Relaxed structures from a DFT study of interstitial He at the 1/2⟨110⟩ edge dislocation in Ir (Fm-3m)

They can include metastable forms and reference structures, such as a clean host or a free molecule. Learned potentials proposed many of the starting structures, and made any amorphous part.

The defect in the perfect supercell (HeIr288), relaxed in PBEsol with the first 40 atoms held:
289
Lattice="21.6691 0 0 10.8345 19.9043 0 0 0 9.383" pbc="T T T"
Ir 10.835 6.635 0
Ir 13.543 6.635 0
Ir 21.669 13.27 0
Ir 24.378 13.27 0
Ir 12.189 2.212 0.782
Ir 6.772 8.846 0.782
Ir 17.606 8.846 0.782
Ir 23.023 15.481 0.782
Ir 10.835 4.423 1.564
Ir 13.543 4.423 1.564
Ir 21.669 11.058 1.564
Ir 24.378 11.058 1.564
Ir 9.48 6.635 2.346
Ir 12.189 6.635 2.346
Ir 14.898 6.635 2.346
Ir 23.023 13.27 2.346
Ir 12.189 4.423 3.91
Ir 20.315 11.058 3.91
Ir 23.023 11.058 3.91
Ir 25.732 11.058 3.91
Ir 10.835 6.635 4.692
Ir 13.543 6.635 4.692
Ir 21.669 13.27 4.692
Ir 24.378 13.27 4.692
Ir 12.189 2.212 5.473
Ir 6.772 8.846 5.473
Ir 17.606 8.846 5.473
Ir 23.023 15.481 5.473
Ir 10.835 4.423 6.255
Ir 13.543 4.423 6.255
Ir 21.669 11.058 6.255
Ir 24.378 11.058 6.255
Ir 9.48 6.635 7.037
Ir 12.189 6.635 7.037
Ir 14.898 6.635 7.037
Ir 23.023 13.27 7.037
Ir 12.189 4.423 8.601
Ir 20.315 11.058 8.601
Ir 23.023 11.058 8.601
Ir 25.732 11.058 8.601
Ir 5.426 0 -0.001
Ir 13.542 0 0.001
Ir 16.248 0.002 0.002
Ir 18.951 0.002 0.009
Ir 5.418 6.637 0
Ir 8.126 6.634 0
Ir 16.251 6.635 0.001
Ir 18.959 6.636 0.001
Ir 21.669 6.638 0
Ir 24.378 6.64 -0.001
Ir 8.123 13.267 0
Ir 27.086 13.268 0
Ir 1.353 2.236 0.777
Ir 4.067 2.219 0.784
Ir 6.776 2.214 0.781
Ir 9.481 2.212 0.78
Ir 14.895 2.212 0.784
Ir 17.601 2.215 0.786
Ir 20.308 2.218 0.783
Ir 9.479 8.844 0.782
Ir 12.188 8.844 0.782
Ir 14.897 8.845 0.782
Ir 20.315 8.847 0.781
Ir 23.023 8.849 0.781
Ir 25.733 8.848 0.781
Ir 14.931 15.432 0.768
Ir 9.47 15.46 0.776
Ir 12.182 15.457 0.776
Ir 17.62 15.47 0.778
Ir 20.32 15.48 0.781
Ir 25.73 15.481 0.782
Ir 28.435 15.478 0.782
He 12.554 18.798 1.419
Ir 13.691 17.5 1.55
Ir 2.712 4.436 1.564
Ir 5.421 4.429 1.563
Ir 8.127 4.424 1.563
Ir 16.25 4.425 1.566
Ir 18.956 4.429 1.566
Ir 21.663 4.438 1.567
Ir 8.124 11.056 1.564
Ir 10.833 11.053 1.564
Ir 13.543 11.052 1.565
Ir 16.255 11.053 1.562
Ir 18.962 11.056 1.563
Ir 27.087 11.059 1.564
Ir 10.726 17.623 1.572
Ir 16.293 17.686 1.556
Ir 18.972 17.69 1.561
Ir 21.674 17.693 1.563
Ir 24.375 17.692 1.563
Ir 27.081 17.692 1.566
Ir 29.77 17.694 1.566
Ir 4.053 -0.002 2.333
Ir 6.775 -0.001 2.339
Ir 9.479 0 2.344
Ir 12.185 0.001 2.346
Ir 14.891 0 2.348
Ir 4.065 6.641 2.346
Ir 6.774 6.638 2.346
Ir 17.604 6.638 2.348
Ir 20.312 6.64 2.347
Ir 23.023 6.642 2.346
Ir 9.477 13.262 2.346
Ir 12.187 13.258 2.348
Ir 14.903 13.254 2.347
Ir 17.611 13.264 2.346
Ir 20.317 13.268 2.345
Ir 25.731 13.269 2.346
Ir 28.439 13.268 2.347
Ir 17.592 0.002 2.352
Ir 20.289 0.007 2.352
Ir 1.268 0.193 2.469
Ir 5.417 2.215 3.126
Ir 8.124 2.211 3.126
Ir 10.834 2.212 3.128
Ir 13.541 2.212 3.129
Ir 16.248 2.213 3.131
Ir 18.948 2.222 3.134
Ir 2.724 2.251 3.136
Ir 5.418 8.849 3.127
Ir 8.126 8.847 3.128
Ir 10.834 8.846 3.129
Ir 13.543 8.845 3.129
Ir 16.252 8.846 3.129
Ir 18.96 8.848 3.127
Ir 21.669 8.849 3.127
Ir 24.378 8.851 3.126
Ir 13.545 15.443 3.144
Ir 10.834 15.473 3.132
Ir 16.263 15.47 3.131
Ir 18.966 15.478 3.127
Ir 21.671 15.481 3.127
Ir 24.378 15.481 3.128
Ir 27.084 15.48 3.129
Ir 29.789 15.477 3.131
Ir 21.64 2.261 3.151
Ir 4.066 4.436 3.912
Ir 6.771 4.424 3.908
Ir 9.48 4.423 3.909
Ir 14.895 4.424 3.911
Ir 17.602 4.427 3.913
Ir 20.304 4.44 3.918
Ir 23.021 4.442 3.915
Ir 6.771 11.058 3.91
Ir 9.479 11.056 3.911
Ir 12.189 11.054 3.912
Ir 14.898 11.053 3.912
Ir 17.607 11.056 3.91
Ir 12.184 17.694 3.894
Ir 14.903 17.69 3.914
Ir 17.615 17.691 3.905
Ir 20.318 17.692 3.907
Ir 23.023 17.693 3.91
Ir 25.729 17.693 3.91
Ir 28.432 17.692 3.912
Ir 31.145 17.693 3.917
Ir 2.713 0.001 4.694
Ir 5.417 -0.002 4.687
Ir 8.126 0.001 4.688
Ir 10.834 0 4.691
Ir 13.541 0 4.692
Ir 16.247 0.001 4.695
Ir 18.951 0.002 4.701
Ir 21.643 0.007 4.723
Ir 5.421 6.642 4.692
Ir 8.126 6.634 4.691
Ir 16.249 6.635 4.694
Ir 18.953 6.647 4.696
Ir 21.666 6.641 4.693
Ir 24.379 6.644 4.69
Ir 8.125 13.268 4.693
Ir 10.832 13.264 4.694
Ir 13.545 13.259 4.695
Ir 16.255 13.264 4.693
Ir 18.962 13.268 4.691
Ir 27.086 13.27 4.692
Ir 1.353 2.223 5.481
Ir 4.067 2.22 5.473
Ir 6.774 2.212 5.471
Ir 9.48 2.212 5.472
Ir 14.895 2.212 5.475
Ir 17.601 2.214 5.479
Ir 20.304 2.223 5.485
Ir 9.48 8.845 5.474
Ir 12.188 8.844 5.474
Ir 14.897 8.844 5.475
Ir 20.315 8.849 5.473
Ir 25.733 8.85 5.473
Ir 23.024 8.85 5.472
Ir 9.479 15.479 5.476
Ir 12.189 15.477 5.472
Ir 14.902 15.473 5.474
Ir 17.61 15.479 5.473
Ir 20.317 15.481 5.472
Ir 25.731 15.481 5.474
Ir 28.44 15.48 5.475
Ir 13.548 17.693 6.249
Ir 16.261 17.689 6.245
Ir 2.71 4.431 6.255
Ir 5.42 4.428 6.255
Ir 8.127 4.424 6.255
Ir 16.25 4.424 6.258
Ir 18.956 4.43 6.259
Ir 21.666 4.43 6.259
Ir 13.543 11.05 6.26
Ir 8.125 11.056 6.256
Ir 10.833 11.053 6.257
Ir 16.254 11.053 6.255
Ir 18.962 11.057 6.254
Ir 27.087 11.059 6.256
Ir 10.831 17.694 6.255
Ir 18.965 17.692 6.253
Ir 21.67 17.693 6.255
Ir 24.378 17.693 6.255
Ir 27.084 17.692 6.258
Ir 29.788 17.691 6.257
Ir 1.349 0.001 7.042
Ir 4.075 0 7.018
Ir 6.776 0 7.031
Ir 9.482 0.001 7.035
Ir 12.189 0 7.037
Ir 14.895 0 7.039
Ir 17.602 0.001 7.042
Ir 20.307 0.003 7.045
Ir 4.064 6.639 7.036
Ir 6.773 6.636 7.037
Ir 17.604 6.636 7.04
Ir 20.313 6.639 7.038
Ir 23.023 6.642 7.035
Ir 9.479 13.267 7.037
Ir 12.189 13.265 7.035
Ir 14.899 13.262 7.036
Ir 17.61 13.264 7.036
Ir 20.317 13.269 7.036
Ir 25.732 13.27 7.038
Ir 28.44 13.267 7.038
Ir 2.708 2.235 7.81
Ir 5.422 2.216 7.816
Ir 8.127 2.213 7.817
Ir 10.835 2.212 7.818
Ir 13.542 2.212 7.82
Ir 16.25 2.213 7.822
Ir 18.956 2.215 7.825
Ir 21.666 2.22 7.824
Ir 5.417 8.846 7.818
Ir 8.126 8.845 7.819
Ir 10.834 8.844 7.82
Ir 13.543 8.842 7.821
Ir 16.252 8.845 7.82
Ir 18.962 8.845 7.818
Ir 21.67 8.849 7.818
Ir 24.378 8.849 7.818
Ir 10.834 15.476 7.817
Ir 13.545 15.477 7.814
Ir 16.261 15.47 7.812
Ir 18.965 15.479 7.816
Ir 21.671 15.481 7.819
Ir 24.378 15.481 7.819
Ir 27.085 15.48 7.819
Ir 29.79 15.479 7.817
Ir 4.065 4.431 8.599
Ir 6.773 4.425 8.6
Ir 9.481 4.424 8.6
Ir 14.896 4.424 8.602
Ir 17.604 4.425 8.604
Ir 20.311 4.429 8.604
Ir 23.023 4.436 8.599
Ir 17.613 11.046 8.597
Ir 6.769 11.054 8.6
Ir 9.477 11.053 8.601
Ir 12.188 11.056 8.601
Ir 14.9 11.052 8.601
Ir 12.19 17.679 8.583
Ir 14.915 17.687 8.583
Ir 17.618 17.691 8.596
Ir 20.32 17.693 8.599
Ir 23.025 17.693 8.6
Ir 25.73 17.693 8.603
Ir 28.434 17.692 8.603
Ir 31.148 17.695 8.599
Ir 2.771 0.069 9.296
Ir 8.131 0.002 9.377
Ir 10.837 0 9.382
Ir 21.652 0.015 9.379
Ir 10.831 13.258 9.38
Ir 13.547 13.256 9.379
Ir 16.263 13.253 9.379
Ir 18.964 13.265 9.381
